Relaxed structures from a DFT study of the aqueous cleavage of the Si-O bond of SiF3-OSi(OH)3 (a cluster model of SiO2) by HF; 3 further explicit waters

They can include metastable forms and fragments. Learned potentials proposed many of the starting structures.

The reactants' complex (4 F, 10 H, 7 O and 2 Si atoms, singlet), relaxed in B3LYP-D4 in a continuum of water:
23
pbc="F F F"
O -1.843 0.533 -1.248
Si -1.474 -0.975 -0.773
O -2.813 -1.9 -0.687
O -0.398 -1.709 -1.739
O -0.902 -0.924 0.766
Si -0.661 -0.428 2.242
F -0.028 -1.533 3.184
F 0.177 0.91 2.371
F -2.059 -0.08 2.926
F 1.548 -0.185 -2.694
O 1.964 1.006 -0.695
O 1.987 -0.913 1.187
O -0.268 2.538 -0.327
H -1.294 1.297 -0.938
H -3.206 -2.239 -1.505
H 0.327 -1.175 -2.147
H 1.75 0.377 -1.79
H 1.185 1.588 -0.513
H 1.986 0.325 0.031
H 2.731 -0.879 1.808
H 2.037 -1.794 0.784
H -0.282 3.367 -0.832
H -0.462 2.792 0.591

The products' complex (4 F, 10 H, 7 O and 2 Si atoms, singlet), relaxed in B3LYP-D4 in a continuum of water:
23
pbc="F F F"
O 0.909 0.096 1.567
Si -0.649 -0.032 2.043
O -0.838 0.591 3.531
O -1.506 0.921 1.002
O -1.185 -1.571 2.033
Si 0.215 -1.855 -1.879
F 1.296 -1.154 -0.768
F -0.672 -2.412 -0.613
F -0.864 -2.565 -2.95
F 1.419 -2.805 -2.423
O -0.063 -0.332 -2.511
O -0.287 1.844 -1.129
O 1.811 2.404 0.192
H 1.158 -0.403 0.757
H -0.471 0.131 4.301
H -2.475 0.947 1.044
H -1.086 -2.069 1.201
H -0.142 1.016 -1.702
H -0.69 -0.305 -3.251
H 0.618 2.108 -0.7
H -0.852 1.539 -0.351
H 1.694 1.68 0.845
H 2.662 2.229 -0.24

An intermediate (4 F, 10 H, 7 O and 2 Si atoms, singlet), relaxed in B3LYP-D4 in a continuum of water:
23
pbc="F F F"
O -1.867 -2.098 -1.587
Si -1.214 -0.842 -0.779
O -1.765 -0.767 0.77
O -1.573 0.505 -1.643
O 0.392 -0.834 -0.659
Si 1.669 -1.674 -0.041
F 1.887 -1.775 1.572
F 2.78 -2.315 -1.044
F 0.828 -3.132 -0.021
F 2.603 -0.221 -0.019
O -0.391 0.987 2.417
O -0.021 2.738 -1.189
O 1.333 1.919 0.797
H -1.815 -2.985 -1.199
H -2.714 -0.854 0.95
H -2.487 0.68 -1.917
H 1.869 1.14 0.483
H -0.92 0.323 1.917
H 0.026 0.495 3.142
H 0.802 2.271 -0.024
H -0.599 1.98 -1.442
H 0.535 2.913 -1.965
H 0.642 1.546 1.479

An intermediate (4 F, 10 H, 7 O and 2 Si atoms, singlet), relaxed in B3LYP-D4 in a continuum of water:
23
pbc="F F F"
O 0.041 2.256 0.541
Si 1.106 1.115 1.084
O 1.059 1.251 2.716
O 2.641 1.411 0.583
O 0.567 -0.276 0.511
Si 0.975 -1.572 -0.529
F 1.174 -2.743 -1.721
F 2.396 -0.802 -1.058
F 1.773 -2.472 0.629
F -0.55 -2.319 -0.135
O 0.026 -0.598 -1.93
O -1.874 1.053 -0.883
O -2.556 -0.919 0.505
H 0.083 3.165 0.873
H 1.739 0.796 3.236
H 2.921 0.806 -0.13
H -1.758 -1.522 0.332
H -0.31 -1.151 -2.654
H -0.707 0.011 -1.651
H -1.286 1.672 -0.376
H -2.524 1.583 -1.37
H -2.574 -0.707 1.457
H -2.363 -0.038 -0.03

An intermediate (4 F, 10 H, 7 O and 2 Si atoms, singlet), relaxed in B3LYP-D4 in a continuum of water:
23
pbc="F F F"
O 0.3 1.7 1.52
Si 1.376 0.713 0.827
O 2.435 1.431 -0.178
O 2.321 0.04 1.967
O 0.577 -0.531 0.021
Si -0.245 -0.506 -1.684
F 1.237 -0.786 -2.385
F -1.049 -0.436 -3.136
F -0.023 1.156 -1.616
F -0.568 -2.123 -1.446
O -1.882 -0.188 -0.799
O -2.158 2.115 0.434
O 0.771 -2.838 1.068
H -0.583 1.89 1.119
H 2.086 1.764 -1.019
H 1.934 -0.219 2.817
H 0.665 -1.476 0.436
H -2.209 -0.897 -0.221
H -2.03 0.693 -0.335
H -2.888 2.177 1.071
H -2.256 2.881 -0.157
H 1.689 -3.064 1.288
H 0.498 -3.495 0.406
